Relaxed point defects in ZnMg4O5 (C2/m)

Each is one defect in a periodic cell, named by the atoms that it adds and removes. Nearby atoms may have rearranged, and its site needn't be the most stable one. Unless it was free, the lattice is the bulk crystal's, which may come from another functional.

Zn in place of one O atom (Mg32O39Zn9, charge +3, atomic moments summing to 0.6 μB), loosely relaxed in r2SCAN:
80
Lattice="-1.7159 0 -9.7367 4.3077 7.4575 -4.8684 4.3077 -7.4575 -4.8684" pbc="T T T"
Zn 6.502 -0.003 -18.823
Mg 5.884 0 -16.59
O 4.311 -3 -15.83
O 4.199 -0.001 -15.765
O 4.31 2.998 -15.83
Zn 2.817 -5.493 -14.815
Zn 2.819 5.486 -14.817
Zn 5.151 -1.546 -14.511
Zn 5.151 1.544 -14.512
O 3.505 -4.437 -13.35
O 3.436 -1.494 -13.355
O 6.076 -0.001 -13.378
O 3.436 1.491 -13.356
O 3.507 4.434 -13.351
Mg 1.754 -4.494 -12.151
Mg 1.766 -1.519 -12.18
Mg 6.91 -1.516 -12.189
Mg 4.325 -0.001 -12.191
Mg 1.766 1.517 -12.181
Mg 6.911 1.513 -12.189
Mg 1.755 4.491 -12.151
Mg 4.335 -2.952 -12.141
Mg 4.333 2.949 -12.142
O 2.637 -5.975 -10.965
O 2.605 -3.014 -10.957
O 0.083 -1.492 -10.98
O 5.224 -1.492 -10.976
O 2.626 -0.001 -10.997
O 7.764 -0.002 -10.969
O 0.083 1.489 -10.979
O 5.225 1.491 -10.977
O 2.604 3.011 -10.956
O 2.637 5.974 -10.965
O 5.182 -4.43 -10.94
O 5.183 4.426 -10.941
Mg 6.047 -2.986 -9.758
Mg 1.022 -0.002 -9.827
Mg 5.852 -0.001 -9.787
Mg 6.047 2.982 -9.757
Mg 3.476 -4.469 -9.719
Mg 0.961 -3.024 -9.731
Zn 3.457 -1.508 -9.745
Zn 3.457 1.505 -9.744
Mg 0.96 3.021 -9.73
Mg 3.476 4.466 -9.721
O 4.322 -5.962 -8.493
O 1.768 -4.446 -8.499
O 4.348 -2.966 -8.519
O 1.646 -1.466 -8.509
O 6.941 -1.414 -8.48
O 4.309 -0.002 -8.489
O 6.943 1.41 -8.481
O 1.646 1.462 -8.51
O 4.347 2.963 -8.519
O 1.768 4.443 -8.499
O 4.32 5.958 -8.492
Mg 5.222 -4.432 -7.4
Mg 5.223 4.428 -7.401
Mg 2.595 -2.948 -7.309
Mg 5.136 -1.491 -7.28
Mg 2.569 -0.002 -7.302
Mg 5.137 1.488 -7.281
Mg 2.593 2.944 -7.309
Mg 0.067 -1.611 -7.204
Mg 0.067 1.607 -7.204
O 0.802 -0.002 -6.166
O 3.436 -4.39 -6.144
O 3.442 -1.479 -6.101
O 3.442 1.476 -6.102
O 3.436 4.386 -6.146
Mg 4.303 -2.878 -4.869
Zn 1.74 -1.495 -4.862
Mg 4.278 -0.001 -4.851
Zn 1.74 1.492 -4.862
Mg 4.303 2.874 -4.868
Mg -0.805 -0.001 -4.833
O 2.634 -3.044 -3.645
O 2.612 -0.002 -3.625
O 2.634 3.042 -3.644
Mg 0.898 -0.002 -2.452

Zn in place of one O atom (Mg32O39Zn9, charge +1, atomic moments summing to 0.8 μB), loosely relaxed in r2SCAN:
80
Lattice="-1.7159 0 -9.7367 4.3077 7.4575 -4.8684 4.3077 -7.4575 -4.8684" pbc="T T T"
Mg 5.858 0.001 -16.849
O 4.298 -3.007 -15.832
O 4.23 0 -15.807
O 4.299 3.003 -15.835
Mg 2.601 -2.892 -14.604
Zn 5.166 -1.519 -14.566
Zn 5.169 1.518 -14.566
Mg 2.603 2.885 -14.602
O 3.486 -4.325 -13.358
O 3.441 -1.469 -13.369
O 6.067 -0.002 -13.366
O 3.443 1.462 -13.371
O 3.49 4.312 -13.349
Mg 1.733 -4.485 -12.16
Mg 4.329 -2.932 -12.158
Mg 1.759 -1.518 -12.194
Mg 6.912 -1.497 -12.181
Mg 4.34 -0.001 -12.174
Mg 1.76 1.515 -12.194
Mg 6.911 1.498 -12.182
Mg 4.328 2.925 -12.155
Mg 1.73 4.481 -12.159
O 2.603 -5.972 -10.968
O 5.161 -4.438 -10.954
O 2.593 -3.002 -10.953
O 0.09 -1.505 -11.002
O 5.233 -1.489 -10.971
O 2.646 -0.001 -11.015
O 7.773 0.014 -10.962
O 0.082 1.501 -10.997
O 5.231 1.489 -10.97
O 2.589 2.999 -10.952
O 5.16 4.436 -10.953
O 2.603 5.973 -10.973
Mg 1.105 -0.001 -9.838
Mg 3.445 -4.468 -9.723
Mg 0.886 -2.995 -9.737
Mg 6.006 -3 -9.735
Zn 3.507 -1.507 -9.743
Mg 6.082 -0.002 -9.729
Zn 3.506 1.506 -9.742
Mg 0.885 2.99 -9.736
Mg 6.006 3 -9.738
Mg 3.444 4.465 -9.724
Zn -1.133 0.002 -8.9
O 4.301 -5.966 -8.504
O 1.756 -4.455 -8.503
O 4.319 -3.006 -8.512
O 1.697 -1.485 -8.507
O 6.829 -1.499 -8.467
O 4.317 0 -8.499
O 1.703 1.483 -8.509
O 6.839 1.497 -8.473
O 4.323 3.006 -8.51
O 1.755 4.453 -8.505
O 4.299 5.964 -8.502
Mg 5.202 -4.473 -7.346
Mg 2.59 -2.961 -7.312
Mg 5.135 -1.512 -7.3
Mg 2.57 0 -7.297
Mg 5.134 1.51 -7.301
Mg 0.035 1.609 -7.253
Mg 2.587 2.956 -7.314
Mg 5.206 4.473 -7.344
Mg 0.036 -1.614 -7.248
O 3.423 -4.387 -6.136
O 3.449 -1.479 -6.104
O 0.812 -0.002 -6.144
O 3.449 1.477 -6.102
O 3.419 4.382 -6.14
Zn 4.278 -5.587 -4.941
Zn 1.725 -1.486 -4.857
Mg -0.847 -0.001 -4.867
Mg 4.298 -0.003 -4.861
Zn 1.722 1.483 -4.858
Zn 4.28 5.558 -4.935
O 2.613 -3.016 -3.655
O 2.611 3.011 -3.653
O 2.611 0 -3.632
Mg 0.879 -0.003 -2.403

Zn in place of one O atom (Mg32O39Zn9, charge -1, atomic moments summing to 0.7 μB), loosely relaxed in r2SCAN:
80
Lattice="-1.7159 0 -9.7367 4.3077 7.4575 -4.8684 4.3077 -7.4575 -4.8684" pbc="T T T"
Mg 5.827 0.003 -16.918
O 4.289 -3.012 -15.834
O 4.207 0 -15.818
O 4.288 3.01 -15.835
Mg 2.603 -2.936 -14.601
Zn 5.152 -1.52 -14.599
Zn 5.152 1.519 -14.595
Mg 2.604 2.934 -14.597
O 3.434 -1.452 -13.38
O 6.022 -0.003 -13.428
O 3.433 1.446 -13.379
O 3.502 -4.241 -13.336
O 3.507 4.229 -13.326
Mg 1.735 -4.494 -12.188
Mg 4.327 -2.919 -12.153
Mg 1.769 -1.518 -12.214
Mg 6.892 -1.495 -12.214
Mg 4.341 -0.002 -12.185
Mg 1.764 1.516 -12.21
Mg 6.893 1.495 -12.214
Mg 1.738 4.497 -12.194
Mg 4.326 2.911 -12.15
O 7.626 0.003 -11.171
O 0.149 -1.513 -11.09
O 0.137 1.506 -11.074
O 2.578 -5.956 -10.95
O 5.17 -4.424 -10.952
O 2.591 -3.006 -10.952
O 5.201 -1.496 -10.977
O 2.654 -0.001 -11.028
O 5.201 1.493 -10.977
O 2.583 5.957 -10.958
O 2.587 3.001 -10.949
O 5.171 4.419 -10.948
Mg 1.072 -0.006 -9.873
Mg 3.437 -4.465 -9.732
Mg 0.851 -2.977 -9.741
Mg 6.01 -2.982 -9.72
Zn 3.49 -1.507 -9.737
Mg 6.114 -0.002 -9.748
Zn 3.488 1.503 -9.736
Mg 0.853 2.975 -9.741
Mg 6.01 2.98 -9.722
Mg 3.435 4.461 -9.732
Zn -0.988 -0.017 -8.722
O 4.294 -5.955 -8.529
O 1.759 -4.465 -8.5
O 4.304 -3.034 -8.503
O 1.747 -1.513 -8.518
O 4.278 -0.001 -8.5
O 1.744 1.509 -8.517
O 4.305 3.031 -8.504
O 1.756 4.461 -8.503
O 4.292 5.952 -8.529
O 6.712 -1.515 -8.436
O 6.715 1.519 -8.441
Mg 5.204 -4.494 -7.329
Mg 2.589 -2.982 -7.309
Mg 0.035 -1.641 -7.271
Mg 5.103 -1.514 -7.299
Mg 2.547 -0.001 -7.307
Mg 5.103 1.514 -7.301
Mg 0.029 1.629 -7.271
Mg 2.588 2.978 -7.309
Mg 5.206 4.491 -7.334
O 3.431 -4.416 -6.117
O 3.452 -1.495 -6.105
O 0.865 -0.003 -6.081
O 3.451 1.491 -6.105
O 3.428 4.411 -6.119
Zn 4.258 -5.72 -4.909
Mg -0.854 -0.001 -4.893
Mg 4.289 0 -4.869
Zn 1.722 1.482 -4.851
Zn 4.266 5.72 -4.932
Zn 1.722 -1.482 -4.85
O 2.609 -3.018 -3.672
O 2.624 0.001 -3.65
O 2.607 3.015 -3.669
Mg 0.845 -0.002 -2.381

Zn in place of one O atom (Mg32O39Zn9, charge -3, atomic moments summing to 0.6 μB), loosely relaxed in r2SCAN:
80
Lattice="-1.7159 0 -9.7367 4.3077 7.4575 -4.8684 4.3077 -7.4575 -4.8684" pbc="T T T"
Mg 5.855 -0.002 -16.952
O 4.278 -3.023 -15.83
O 4.207 -0.003 -15.83
O 4.278 3.021 -15.828
Mg 2.61 -2.985 -14.6
Zn 5.147 -1.532 -14.606
Zn 5.147 1.528 -14.605
Mg 2.611 2.985 -14.6
O 3.441 -1.454 -13.383
O 5.99 -0.002 -13.443
O 3.443 1.451 -13.383
O 3.517 -4.234 -13.311
O 3.519 4.232 -13.311
Mg 1.752 -4.528 -12.212
Mg 1.789 -1.526 -12.226
Mg 6.871 -1.515 -12.244
Mg 4.343 -0.002 -12.181
Mg 1.792 1.524 -12.227
Mg 6.874 1.507 -12.24
Mg 1.754 4.525 -12.214
Mg 4.329 -2.931 -12.143
Mg 4.331 2.928 -12.144
O 7.543 -0.009 -11.264
O 0.178 -1.555 -11.163
O 0.183 1.554 -11.168
O 2.596 -3.005 -10.955
O 5.182 -1.502 -10.978
O 2.648 -0.001 -11.027
O 5.185 1.497 -10.978
O 2.599 3.001 -10.956
O 2.559 -5.903 -10.867
O 5.173 -4.427 -10.942
O 5.173 4.423 -10.942
O 2.557 5.896 -10.864
Mg 1.008 -0.002 -9.882
Mg 3.429 -4.454 -9.724
Mg 6.016 -2.977 -9.72
Mg 0.831 -2.944 -9.739
Zn 3.482 -1.503 -9.731
Mg 6.144 0 -9.731
Zn 3.48 1.5 -9.73
Mg 0.829 2.938 -9.74
Mg 6.015 2.975 -9.719
Mg 3.428 4.45 -9.726
Zn -0.938 0.004 -8.634
O 4.291 -5.952 -8.526
O 1.748 -4.454 -8.484
O 4.306 -3.059 -8.498
O 1.819 -1.558 -8.508
O 4.27 -0.002 -8.489
O 1.813 1.55 -8.507
O 4.303 3.055 -8.5
O 1.746 4.448 -8.485
O 4.291 5.947 -8.528
O 6.645 -1.555 -8.432
O 6.64 1.556 -8.429
Mg 5.212 -4.495 -7.334
Mg 2.591 -2.989 -7.301
Mg 0.024 -1.602 -7.266
Mg 5.089 -1.52 -7.293
Mg 2.529 -0.003 -7.318
Mg 5.087 1.516 -7.292
Mg 0.027 1.596 -7.261
Mg 2.59 2.984 -7.302
Mg 5.21 4.493 -7.334
O 3.42 -4.424 -6.126
O 3.467 -1.505 -6.097
O 3.467 1.501 -6.097
O 3.421 4.423 -6.127
O 0.927 -0.001 -5.996
Zn 4.24 -5.87 -4.98
Zn 4.239 5.877 -4.99
Mg -0.86 -0.003 -4.901
Mg 4.298 -0.002 -4.876
Zn 1.732 -1.486 -4.829
Zn 1.735 1.483 -4.828
O 2.624 -3.029 -3.691
O 2.662 -0.003 -3.651
O 2.625 3.027 -3.694
Mg 0.84 0.001 -2.348

One O vacancy (Mg72O89Zn18, charge +2), relaxed in r2SCAN:
179
Lattice="-4.2987 -7.4575 -9.7367 -4.2987 7.4575 -9.7367 9.4734 -7.4575 -4.8685" pbc="T T T"
O -0.816 -6.003 -23.105
O 0.912 -6.002 -20.776
O -1.721 -4.465 -20.704
O -4.306 -2.992 -20.696
Mg 1.729 -7.457 -19.493
Mg -3.444 -4.474 -19.468
Mg 1.731 -4.453 -19.453
Mg -0.844 -2.985 -19.477
Zn -0.882 -5.948 -19.439
O 2.568 -8.944 -18.268
O 0.02 -7.457 -18.26
O 2.569 -5.971 -18.268
O 0.02 -4.458 -18.258
O -2.609 -5.964 -18.231
O -2.568 -3.003 -18.245
O 2.603 -3.006 -18.241
O -5.247 -1.455 -18.241
Mg 3.447 -10.417 -17.048
Mg 0.868 -8.959 -17.044
Mg 3.449 -7.457 -17.044
Mg 0.868 -5.956 -17.044
Mg -1.715 -4.492 -17.03
Mg 3.447 -4.498 -17.048
Mg -4.275 -2.987 -17.031
Mg 0.866 -2.967 -17.038
Mg -1.711 -1.502 -17.039
Mg -4.307 0 -17.044
Mg -6.802 -1.64 -16.929
Mg -6.802 1.64 -16.929
O 1.712 -7.457 -15.869
O -6.093 0 -15.93
O 4.291 -11.894 -15.845
O 1.716 -10.462 -15.845
O 4.333 -8.947 -15.848
O -0.828 -5.972 -15.842
O 4.333 -5.968 -15.848
O -3.444 -4.456 -15.824
O 1.716 -4.453 -15.845
O -6.016 -3.043 -15.81
O -0.867 -3.008 -15.834
O 4.291 -3.021 -15.845
O -3.432 -1.489 -15.846
O 1.768 -1.49 -15.828
O -0.873 0 -15.848
O -3.432 1.489 -15.846
Zn 5.109 -13.311 -14.69
Zn 5.109 -1.604 -14.69
Mg 2.568 -11.911 -14.611
Mg 5.168 -10.418 -14.612
Zn 2.589 -8.949 -14.616
Mg 0.017 -7.458 -14.615
Mg 5.171 -7.458 -14.611
Zn -2.571 -5.971 -14.606
Zn 2.589 -5.966 -14.616
Mg -5.15 -4.486 -14.594
Mg 0.01 -4.477 -14.613
Mg 5.168 -4.497 -14.612
Mg -2.572 -2.989 -14.603
Mg 2.568 -3.004 -14.611
Zn -5.138 -1.501 -14.582
Zn 0 -1.496 -14.605
Mg -2.574 0 -14.608
Mg 2.58 0 -14.598
Zn -5.138 1.501 -14.582
Zn 0 1.496 -14.605
O 3.474 -10.481 -13.384
O 0.859 -8.951 -13.383
O 3.478 -7.457 -13.37
O 0.859 -5.964 -13.383
O -1.698 -4.459 -13.364
O 3.474 -4.434 -13.384
O -4.283 -3.009 -13.374
O 0.888 -3.005 -13.373
O -1.741 -1.492 -13.372
O 3.482 -1.454 -13.368
O -4.29 0 -13.381
O 0.895 0 -13.353
O -1.741 1.493 -13.372
O -4.283 3.009 -13.374
O -1.689 -7.458 -13.343
O -4.318 -5.972 -13.344
Mg 4.309 -11.95 -12.17
Mg 1.738 -10.426 -12.177
Mg -0.83 -8.97 -12.196
Mg 4.316 -8.965 -12.174
Mg -3.428 -7.458 -12.167
Mg 1.752 -7.457 -12.19
Mg 4.316 -5.95 -12.174
Mg -0.83 -5.945 -12.196
Mg -3.432 -4.478 -12.188
Mg 1.738 -4.489 -12.177
Mg -0.86 -2.971 -12.167
Mg 4.309 -2.966 -12.17
Mg -3.437 -1.505 -12.17
Mg 1.693 -1.515 -12.162
Mg -0.865 0 -12.169
Mg -3.437 1.505 -12.17
Mg 1.693 1.515 -12.162
Mg -0.86 2.971 -12.167
Mg -3.432 4.477 -12.188
Mg 4.147 0 -12.045
O 5.167 -10.482 -10.974
O 2.626 -8.953 -10.977
O 0.035 -7.458 -11.013
O 5.163 -7.457 -10.978
O 2.626 -5.962 -10.977
O -0.007 -4.466 -10.959
O 5.167 -4.433 -10.974
O -2.599 -3.025 -10.958
O 2.578 -2.993 -10.967
O 0.012 -1.497 -10.963
O 5.211 -1.455 -11.04
O -2.603 0 -10.981
O 2.516 0 -10.952
O 0.012 1.497 -10.963
O -2.599 3.025 -10.958
O -2.569 -6.002 -10.913
Mg -1.543 -7.458 -9.846
Zn 0.911 -8.968 -9.746
Zn 6.034 -8.949 -9.736
Mg 3.462 -7.458 -9.741
Zn 6.034 -5.966 -9.736
Zn 0.911 -5.947 -9.746
Mg -1.713 -4.475 -9.733
Mg 3.455 -4.473 -9.74
Mg 0.855 -2.984 -9.731
Mg 6.029 -3.005 -9.717
Zn -1.72 -1.494 -9.737
Zn 3.416 -1.51 -9.703
Mg 0.839 0 -9.721
Zn -1.72 1.495 -9.737
Mg -1.713 4.474 -9.733
O 4.289 -8.948 -8.504
O 1.725 -7.457 -8.508
O 6.922 -7.457 -8.471
O -0.948 -6.003 -8.504
O 4.289 -5.967 -8.504
O -3.431 -4.523 -8.513
O 1.731 -4.454 -8.508
O 6.902 -4.452 -8.504
O -0.855 -3.022 -8.496
O 4.319 -2.999 -8.521
O -3.461 -1.5 -8.504
O 1.69 -1.493 -8.494
O -0.847 0 -8.486
O -3.461 1.5 -8.504
O -0.855 3.022 -8.495
O -3.431 4.522 -8.513
Mg 7.735 -8.972 -7.319
Mg 5.169 -7.457 -7.298
Mg 2.587 -5.955 -7.302
Mg 7.735 -5.943 -7.319
Mg 0.023 -4.47 -7.295
Mg 5.165 -4.49 -7.301
Mg 2.584 -2.965 -7.294
Mg -2.574 -2.938 -7.292
Mg 0.002 -1.501 -7.292
Mg -2.576 0 -7.297
Mg 2.578 0 -7.295
Mg 0.002 1.501 -7.292
Mg -2.574 2.937 -7.292
O 6.066 -5.968 -6.091
O -1.717 -4.414 -6.073
O 3.431 -4.45 -6.098
O 0.855 -3.002 -6.087
O -1.694 -1.484 -6.09
O 3.47 -1.486 -6.105
O 0.846 0 -6.096
O -1.694 1.484 -6.09
O 8.64 -7.457 -6.039
Mg 1.727 -4.469 -4.866
Mg -0.852 -2.972 -4.857
Mg 4.309 -2.981 -4.876
Zn 1.728 -1.486 -4.87
Mg -0.857 0 -4.861
O 5.186 -4.452 -3.636
O 2.6 -2.998 -3.627
O -0.02 -1.485 -3.607
O 1.729 -1.456 -1.176

One Zn vacancy (Mg72O90Zn17, charge -2), relaxed in r2SCAN:
179
Lattice="-4.2987 -7.4575 -9.7367 -4.2987 7.4575 -9.7367 9.4734 -7.4575 -4.8685" pbc="T T T"
O -0.963 -5.969 -23.042
Mg 0.037 -7.412 -21.982
O 0.898 -5.968 -20.705
O -1.731 -4.441 -20.684
O -4.31 -3.008 -20.702
Mg 1.733 -7.456 -19.488
Zn -0.849 -5.96 -19.498
Mg -3.433 -4.466 -19.473
Mg 1.734 -4.473 -19.49
Mg -0.848 -2.99 -19.484
O 2.565 -8.944 -18.238
O 0.03 -7.453 -18.227
O -2.598 -5.966 -18.236
O 2.568 -5.967 -18.234
O 0.025 -4.449 -18.242
O -2.556 -3.008 -18.24
O 2.605 -3.012 -18.247
O -5.158 -1.498 -18.237
O -7.67 -0.087 -18.16
Mg -6.931 1.507 -17.117
Mg 3.45 -10.422 -17.041
Mg 0.869 -8.963 -17.039
Mg -1.711 -7.454 -17.039
Mg 3.454 -7.456 -17.039
Mg 0.871 -5.951 -17.044
Mg -1.711 -4.49 -17.039
Mg 3.455 -4.486 -17.038
Mg -4.292 -2.967 -17.038
Mg 0.869 -2.967 -17.041
Mg -6.874 -1.515 -17.035
Mg -1.711 -1.503 -17.039
Mg -4.307 0.002 -17.046
O 4.253 -11.825 -15.902
O 1.7 -10.454 -15.834
O 4.336 -8.925 -15.84
O 1.711 -7.453 -15.848
O -0.824 -5.966 -15.842
O 4.337 -5.966 -15.838
O 1.715 -4.451 -15.834
O -3.448 -4.449 -15.836
O -6.027 -3.012 -15.831
O -0.867 -3.008 -15.838
O 4.298 -3.026 -15.839
O -3.404 -1.487 -15.841
O 1.736 -1.498 -15.842
O -6.021 -0.003 -15.83
O -0.871 0.005 -15.849
O -3.406 1.491 -15.842
Mg 2.675 -11.977 -14.604
Zn 2.605 -8.974 -14.612
Mg 0.012 -7.461 -14.607
Zn -2.573 -5.96 -14.581
Zn 2.596 -5.961 -14.603
Mg -5.156 -4.473 -14.589
Mg 0.011 -4.466 -14.606
Mg -2.574 -2.99 -14.595
Mg 2.607 -2.967 -14.613
Zn -5.152 -1.493 -14.601
Zn 0.025 -1.486 -14.606
Mg -2.573 0.001 -14.604
Mg 2.671 0.047 -14.602
Zn -5.168 1.498 -14.622
Zn 0.033 1.497 -14.595
O 3.464 -10.461 -13.373
O 0.85 -8.947 -13.371
O -1.686 -7.465 -13.383
O 3.469 -7.456 -13.361
O -4.32 -5.968 -13.374
O 0.851 -5.968 -13.375
O -1.691 -4.441 -13.394
O 3.463 -4.447 -13.374
O -4.28 -2.996 -13.393
O 0.888 -3.008 -13.377
O -1.74 -1.489 -13.37
O 3.421 -1.49 -13.367
O -4.276 0.006 -13.359
O 0.866 -0.009 -13.36
O -1.741 1.491 -13.369
O -4.28 3.006 -13.374
Mg 4.344 -11.99 -12.251
Mg 1.735 -10.437 -12.175
Mg -0.858 -8.952 -12.168
Mg 4.32 -8.975 -12.177
Mg 1.734 -7.463 -12.171
Mg -0.848 -5.951 -12.175
Mg 4.315 -5.949 -12.172
Mg 1.732 -4.483 -12.17
Mg -0.859 -2.98 -12.167
Mg 4.324 -2.95 -12.182
Mg -3.444 -1.518 -12.165
Mg 1.734 -1.494 -12.174
Mg -0.858 -0.006 -12.171
Mg -3.438 1.508 -12.169
Mg 1.724 1.506 -12.167
Mg -0.856 2.974 -12.172
Mg -3.447 4.507 -12.16
Mg -3.46 -7.412 -12.096
Mg -3.467 -4.532 -12.09
O 2.616 -8.947 -10.972
O 0.01 -7.467 -10.981
O 5.152 -7.451 -10.983
O -2.46 -5.969 -11.037
O 2.617 -5.967 -10.972
O 5.156 -4.451 -10.968
O 0.012 -4.442 -10.968
O -2.587 -3.004 -10.969
O 2.578 -3.008 -10.967
O 0.027 -1.489 -10.97
O 5.192 -1.498 -10.951
O -2.593 0.002 -10.981
O 2.562 -0.008 -10.959
O 0.025 1.489 -10.967
O -2.587 3.01 -10.967
O 5.156 -10.454 -10.949
Zn 6.029 -8.95 -9.741
Zn 0.851 -8.943 -9.736
Mg 3.449 -7.456 -9.737
Mg -1.795 -7.411 -9.74
Zn 0.844 -5.961 -9.747
Zn 6.044 -5.96 -9.72
Mg -1.798 -4.519 -9.738
Mg 3.45 -4.47 -9.738
Mg -4.298 -3.083 -9.737
Mg 0.858 -2.99 -9.739
Mg 6.028 -2.987 -9.737
Zn -1.729 -1.516 -9.73
Zn 3.453 -1.484 -9.748
Mg -4.299 -0.01 -9.737
Mg 0.864 -0.004 -9.735
Zn -1.719 1.497 -9.738
Mg -4.299 3.011 -9.737
Mg -1.73 4.491 -9.729
Zn -4.299 6.125 -9.737
O 4.28 -8.945 -8.5
O 1.748 -7.453 -8.493
O 6.898 -7.46 -8.512
O -0.876 -5.969 -8.501
O 4.283 -5.967 -8.5
O 1.743 -4.45 -8.508
O 6.893 -4.448 -8.524
O -0.824 -2.997 -8.508
O 4.319 -3.009 -8.505
O -3.459 -1.468 -8.502
O 1.705 -1.488 -8.498
O -0.835 0.004 -8.494
O -3.461 1.491 -8.504
O -0.838 3.007 -8.507
O -3.422 4.432 -8.502
O -3.376 -4.367 -8.44
Mg 7.75 -8.972 -7.306
Mg 5.183 -7.456 -7.296
Mg 2.588 -5.951 -7.303
Mg -0.009 -4.489 -7.311
Mg 5.184 -4.489 -7.295
Mg -2.574 -2.964 -7.301
Mg 2.588 -2.969 -7.303
Mg 0.007 -1.505 -7.303
Mg -2.578 0.002 -7.303
Mg 0.006 1.506 -7.298
Mg -2.579 2.971 -7.304
Mg 7.808 -5.951 -7.225
O 8.546 -7.545 -6.182
O 6.052 -5.969 -6.104
O 3.432 -4.45 -6.097
O -1.718 -4.448 -6.081
O 0.856 -3.009 -6.101
O -1.689 -1.486 -6.104
O 3.47 -1.489 -6.107
O 0.847 0.004 -6.114
O -1.692 1.491 -6.108
Mg 1.725 -4.47 -4.867
Mg -0.852 -2.987 -4.868
Mg 4.317 -2.99 -4.866
Zn 1.722 -1.484 -4.857
Mg -0.857 0.002 -4.854
O -0.017 -1.498 -3.654
O 5.163 -4.442 -3.637
O 2.597 -3.008 -3.638
O 1.753 -1.49 -1.238
